Relaxed structures: Pm-3m RbCaF3(100) on Fm-3m NaF(100)

1 cell of RbCaF3(100) on 2 of NaF(100), with [001] along [001]; the film is strained by +2.4% and +2.4% in the plane and −0.6% along its normal. The learned potential PET-MAD placed the film on the substrate, for up to three pairs of terminations. DFT then relaxed up to 6 Å on each side of the interface, with the rest of the substrate held and the rest of the film rigid, and the same atoms of each slab alone.

The interface (5 Ca, 31 F, 16 Na and 5 Rb atoms), relaxed in r2SCAN+rVV10:
57
Lattice="3.2144 3.2144 0 -3.2144 3.2144 0 0 0 51.84" pbc="T T F"
F -3.212 3.213 6.816
F 0.002 3.213 6.816
Na -1.607 4.819 6.852
Na 1.608 4.819 6.852
F -1.6 1.611 9.132
Na -3.209 3.217 9.126
Na 0.006 3.217 9.126
F -1.6 4.825 9.132
F 0 0 11.421
Na -1.607 1.607 11.421
Na 1.607 1.607 11.421
F 0 3.214 11.421
Na 0 0 13.694
F -1.607 1.607 13.694
F 1.607 1.607 13.694
Na 0 3.214 13.694
F 0 0 15.966
Na -1.607 1.607 15.966
Na 1.607 1.607 15.966
F 0 3.214 15.966
F 1.609 1.61 18.244
Na 0.002 0.003 18.259
F -1.605 1.61 18.261
Na 0.002 3.217 18.259
F 0.003 0.007 20.548
Na 1.61 1.613 20.525
F 0.004 3.222 20.548
Na -1.603 1.615 20.558
F 1.612 1.618 22.727
Na 0.002 0.012 22.862
Na 0.009 3.229 22.862
F -1.601 1.623 22.951
F 0.009 0.024 25.21
Ca -1.595 1.634 25.247
F 0.013 3.24 25.21
F -1.591 1.638 27.409
Rb 1.622 1.645 27.36
F 0.017 0.037 29.605
Ca -1.59 1.644 29.605
F 0.017 3.251 29.605
F -1.59 1.644 31.81
Rb 1.624 1.644 31.81
F 0.017 0.037 34.014
Ca -1.59 1.644 34.014
F 0.017 3.251 34.014
F -1.59 1.644 36.219
Rb 1.624 1.644 36.219
F 0.017 0.037 38.424
Ca -1.59 1.644 38.424
F 0.017 3.251 38.424
F -1.584 1.649 40.622
Rb 1.621 1.641 40.585
F 0.015 0.037 42.8
Ca -1.592 1.644 42.84
F 0.019 3.253 42.798
Rb 1.63 1.647 44.755
F -1.586 1.65 45.021

The strained slab of Pm-3m RbCaF3(100) alone (5 Ca, 15 F and 5 Rb atoms), relaxed in r2SCAN+rVV10:
25
Lattice="3.2144 3.2144 0 -3.2144 3.2144 0 0 0 33.6" pbc="T T F"
F 0.012 0.041 6.919
Ca -1.591 1.652 6.922
F 0.013 3.262 6.925
Rb 1.639 1.669 9.028
F -1.591 1.645 9.06
F 0.022 0.049 11.265
Ca -1.585 1.656 11.265
F 0.022 3.263 11.265
F -1.585 1.656 13.47
Rb 1.629 1.656 13.47
F 0.022 0.049 15.675
Ca -1.585 1.656 15.675
F 0.022 3.263 15.675
F -1.585 1.656 17.879
Rb 1.629 1.656 17.879
F 0.022 0.049 20.084
Ca -1.585 1.656 20.084
F 0.022 3.263 20.084
Rb 1.626 1.653 22.245
F -1.579 1.661 22.282
F 0.02 0.049 24.46
Ca -1.587 1.656 24.5
F 0.024 3.265 24.458
Rb 1.635 1.659 26.415
F -1.581 1.662 26.681

The interface (5 Ca, 31 F, 16 Na and 5 Rb atoms), relaxed in r2SCAN+rVV10:
57
Lattice="3.2144 3.2144 0 -3.2144 3.2144 0 0 0 51.84" pbc="T T F"
F -3.212 3.213 6.773
F 0.002 3.213 6.773
Na -1.607 4.819 6.809
Na 1.608 4.819 6.809
F -1.6 1.611 9.089
Na -3.209 3.217 9.083
Na 0.006 3.217 9.083
F -1.6 4.825 9.089
F 0 0 11.377
Na -1.607 1.607 11.377
Na 1.607 1.607 11.377
F 0 3.214 11.377
Na 0 0 13.65
F -1.607 1.607 13.65
F 1.607 1.607 13.65
Na 0 3.214 13.65
F 0 0 15.923
Na -1.607 1.607 15.923
Na 1.607 1.607 15.923
F 0 3.214 15.923
F -1.603 1.608 18.212
Na -3.206 3.22 18.191
Na 0.001 3.216 18.233
F -1.598 4.829 18.216
F -3.193 3.228 20.442
Na -1.586 4.837 20.515
Na 1.608 4.816 20.505
F 0.004 3.21 20.557
Na -3.149 3.254 22.61
F 1.6 4.793 22.815
F -1.55 4.859 22.865
Na -0.01 3.179 23.032
F -0.192 3.014 25.314
Rb -0.518 5.883 25.552
Ca -0.4 2.796 27.486
F -2.033 4.377 27.518
F 1.219 4.41 27.556
F -0.364 2.813 29.701
Rb 2.812 2.83 29.755
Ca -0.382 2.817 31.9
F -1.989 4.424 31.9
F 1.225 4.424 31.9
F -0.382 2.817 34.104
Rb -0.382 6.032 34.104
Ca -0.382 2.817 36.309
F -1.989 4.424 36.309
F 1.225 4.424 36.309
F -0.382 2.817 38.514
Rb -0.382 6.032 38.514
Ca -0.382 2.817 40.718
F -1.989 4.424 40.718
F 1.225 4.424 40.718
F -0.376 2.818 42.925
Rb -0.381 6.033 42.955
Ca -0.38 2.817 45.062
F -1.991 4.422 45.067
F 1.224 4.427 45.058

The strained slab of Pm-3m RbCaF3(100) alone (5 Ca, 15 F and 5 Rb atoms), relaxed in r2SCAN+rVV10:
25
Lattice="3.2144 3.2144 0 -3.2144 3.2144 0 0 0 33.6" pbc="T T F"
F -0.268 2.918 6.934
Rb -0.491 5.917 7.18
Ca -0.401 2.793 9.102
F -2.025 4.383 9.144
F 1.211 4.407 9.16
F -0.377 2.809 11.32
Rb -0.391 6.032 11.361
Ca -0.382 2.817 13.514
F -1.989 4.424 13.514
F 1.225 4.424 13.514
F -0.382 2.817 15.719
Rb -0.382 6.032 15.719
Ca -0.382 2.817 17.923
F -1.989 4.424 17.923
F 1.225 4.424 17.923
F -0.382 2.817 20.128
Rb -0.382 6.032 20.128
Ca -0.382 2.817 22.332
F -1.989 4.424 22.332
F 1.225 4.424 22.332
F -0.376 2.818 24.539
Rb -0.381 6.033 24.57
Ca -0.38 2.817 26.676
F -1.991 4.422 26.682
F 1.224 4.427 26.672
